Relaxed surfaces of CdPo (P42/mnm)

Miller indices refer to the conventional cell with roughly a = 8.2 Å, c = 4.8 Å. A slab's termination, or an adsorbate's site, needn't be the most stable one. Unless it was free, the lattice is the bulk crystal's, which may come from another functional.

A (100) slab (8 Cd and 8 Po atoms), relaxed in r2SCAN with the first 8 atoms held:
16
Lattice="4.7987 0 0 0 8.2221 0 0 0 27.9534" pbc="T T F"
Cd 0 5.546 11.301
Po 0 2.592 11.385
Cd 2.399 1.435 12.541
Po 2.399 6.703 12.458
Cd 2.399 6.787 15.412
Po 2.399 1.519 15.496
Po 0 5.63 16.569
Cd 0 2.676 16.652
Po 2.399 1.745 7.042
Cd 2.399 7.323 8.047
Po 0 5.718 8.352
Cd 0 2.553 8.454
Cd 0 5.67 19.499
Po 0 2.504 19.602
Cd 2.399 0.899 19.907
Po 2.399 6.477 20.911

A (301) slab (20 Cd and 20 Po atoms), relaxed in r2SCAN:
40
Lattice="8.2221 0 0 0 16.5786 0 0 0 24.1581" pbc="T T F"
Po 2.515 6.856 7.077
Po 1.596 15.145 7.077
Po 5.576 1.532 7.241
Po 6.757 9.822 7.241
Cd 5.178 7.566 7.867
Cd 7.155 15.856 7.867
Cd 2.926 0.85 8.107
Cd 1.185 9.139 8.107
Po 1.457 2.923 9.487
Po 2.654 11.212 9.487
Cd 6.672 2.739 9.617
Cd 5.661 11.028 9.617
Cd 2.724 5.567 9.705
Cd 1.387 13.856 9.705
Po 5.684 5.504 9.895
Po 6.649 13.794 9.895
Po 1.566 7.112 11.913
Po 2.545 15.401 11.913
Cd 1.398 1.518 12.055
Cd 6.824 6.994 12.103
Cd 2.713 9.808 12.055
Cd 5.509 15.283 12.103
Po 6.656 1.401 12.245
Po 5.677 9.69 12.245
Po 2.538 3.008 14.263
Po 1.573 11.297 14.263
Cd 5.498 2.946 14.453
Cd 1.55 5.774 14.541
Cd 6.835 11.235 14.453
Cd 2.561 14.063 14.541
Po 6.765 5.59 14.671
Po 5.568 13.879 14.671
Cd 5.296 7.663 16.051
Cd 7.037 15.952 16.051
Cd 3.044 0.946 16.291
Cd 1.067 9.235 16.291
Po 2.646 6.98 16.917
Po 1.465 15.269 16.917
Po 5.707 1.656 17.081
Po 6.626 9.946 17.081

A (110) slab (12 Cd and 12 Po atoms), relaxed in r2SCAN with the first 12 atoms held:
24
Lattice="4.7987 0 0 0 11.6278 0 0 0 31.8217" pbc="T T F"
Po 2.399 2.148 13.004
Cd 0 3.784 13.004
Cd 0 7.844 13.004
Po 2.399 9.479 13.004
Cd 2.399 0 15.034
Po 0 5.814 15.152
Po 0 0 16.669
Cd 2.399 5.814 16.788
Cd 0 2.03 18.818
Po 2.399 3.665 18.818
Po 2.399 7.962 18.818
Cd 0 9.598 18.818
Po 2.399 3.418 7.106
Cd 0 2.051 8.05
Po 0 11.182 9.335
Cd 2.399 4.867 9.502
Po 0 5.799 10.797
Cd 2.399 0.024 10.892
Cd 2.399 5.789 20.929
Po 0 0.015 21.024
Cd 2.399 0.947 22.319
Po 0 6.259 22.487
Cd 0 3.763 23.772
Po 2.399 2.395 24.716
